Relaxed surfaces of ScMgTa2N4 (P-3m1)

Miller indices refer to the conventional cell with roughly a = 3.0 Å, c = 10.4 Å. A slab's termination, or an adsorbate's site, needn't be the most stable one. Unless it was free, the lattice is the bulk crystal's, which may come from another functional.

A (10-10) slab (3 Mg, 12 N, 3 Sc and 6 Ta atoms), relaxed in RPBE:
24
Lattice="3.0721 0 0 0 10.6483 0 0 0 23.7683" pbc="T T F"
Ta 1.536 7.92 7.748
N 0 6.624 8.338
N 0 9.304 8.25
Sc 1.536 10.637 9.23
Mg 1.536 5.289 9.323
N 0 1.294 10.051
N 0 4.003 10.123
Ta 0 7.995 10.22
Ta 1.536 2.691 10.875
N 1.536 9.348 11.012
N 1.536 6.729 11.071
Sc 0 0 11.884
Mg 0 5.324 11.884
N 1.536 3.919 12.697
N 1.536 1.301 12.756
Ta 1.536 7.958 12.893
Ta 0 2.654 13.548
N 0 6.646 13.645
N 0 9.355 13.717
Mg 1.536 5.359 14.445
Sc 1.536 0.012 14.538
N 0 4.025 15.43
N 0 1.344 15.518
Ta 1.536 2.728 16.021

A (10-10) slab with H added as an adsorbate (1 H, 6 Mg, 24 N, 6 Sc and 12 Ta atoms), relaxed in RPBE with the first 32 atoms held:
49
Lattice="6.1442 0 0 0 10.6483 0 0 0 23.7683" pbc="T T F"
Ta 1.536 7.92 6.498
Ta 4.608 7.92 6.498
N 0 9.304 7
N 3.072 9.304 7
N 0 6.624 7.088
N 3.072 6.624 7.088
Sc 1.536 10.637 7.98
Sc 4.608 10.637 7.98
Mg 1.536 5.289 8.073
Mg 4.608 5.289 8.073
N 0 1.294 8.801
N 3.072 1.294 8.801
N 0 4.003 8.873
N 3.072 4.003 8.873
Ta 0 7.995 8.97
Ta 3.072 7.995 8.97
Ta 1.536 2.691 9.625
Ta 4.608 2.691 9.625
N 1.536 6.729 9.821
N 4.608 6.729 9.821
N 1.536 9.348 9.762
N 4.608 9.348 9.762
Sc 0 0 10.634
Sc 3.072 0 10.634
Mg 0 5.324 10.634
Mg 3.072 5.324 10.634
N 1.536 3.919 11.447
N 4.608 3.919 11.447
N 1.536 1.301 11.506
N 4.608 1.301 11.506
Ta 1.536 7.958 11.643
Ta 4.608 7.958 11.643
Ta 3.071 2.661 12.267
Ta 6.143 2.656 12.336
N 0 6.649 12.392
N 3.072 6.638 12.398
N 0 9.362 12.468
N 3.072 9.358 12.469
Mg 1.534 5.35 13.181
Mg 4.608 5.35 13.181
Sc 1.537 0.018 13.284
Sc 4.608 0.018 13.283
N 0 4.023 14.064
N 0 1.331 14.165
N 3.072 3.993 14.214
N 3.072 1.361 14.314
Ta 1.5 2.731 14.823
Ta 4.641 2.73 14.824
H 6.143 2.752 16.174

A (10-10) slab with N added as an adsorbate (6 Mg, 25 N, 6 Sc and 12 Ta atoms), relaxed in RPBE with the first 32 atoms held:
49
Lattice="6.1442 0 0 0 10.6483 0 0 0 23.7683" pbc="T T F"
Ta 1.536 7.92 6.498
Ta 4.608 7.92 6.498
N 0 9.304 7
N 3.072 9.304 7
N 0 6.624 7.088
N 3.072 6.624 7.088
Sc 1.536 10.637 7.98
Sc 4.608 10.637 7.98
Mg 1.536 5.289 8.073
Mg 4.608 5.289 8.073
N 0 1.294 8.801
N 3.072 1.294 8.801
N 0 4.003 8.873
N 3.072 4.003 8.873
Ta 0 7.995 8.97
Ta 3.072 7.995 8.97
Ta 1.536 2.691 9.625
Ta 4.608 2.691 9.625
N 1.536 6.729 9.821
N 4.608 6.729 9.821
N 1.536 9.348 9.762
N 4.608 9.348 9.762
Sc 0 0 10.634
Sc 3.072 0 10.634
Mg 0 5.324 10.634
Mg 3.072 5.324 10.634
N 1.536 3.919 11.447
N 4.608 3.919 11.447
N 1.536 1.301 11.506
N 4.608 1.301 11.506
Ta 1.536 7.958 11.643
Ta 4.608 7.958 11.643
Ta 0.001 2.653 12.281
Ta 3.071 2.659 12.319
N 0 6.663 12.381
N 3.072 6.654 12.379
N 0 9.365 12.453
N 3.072 9.357 12.455
Mg 1.556 5.33 13.21
Mg 4.588 5.329 13.21
Sc 1.548 0.055 13.303
Sc 4.594 0.055 13.303
N 0 3.99 13.943
N 6.143 1.354 14.074
N 3.072 4.009 14.245
N 3.072 1.356 14.322
Ta 1.413 2.747 14.905
Ta 4.74 2.747 14.908
N 0.003 2.769 16.273
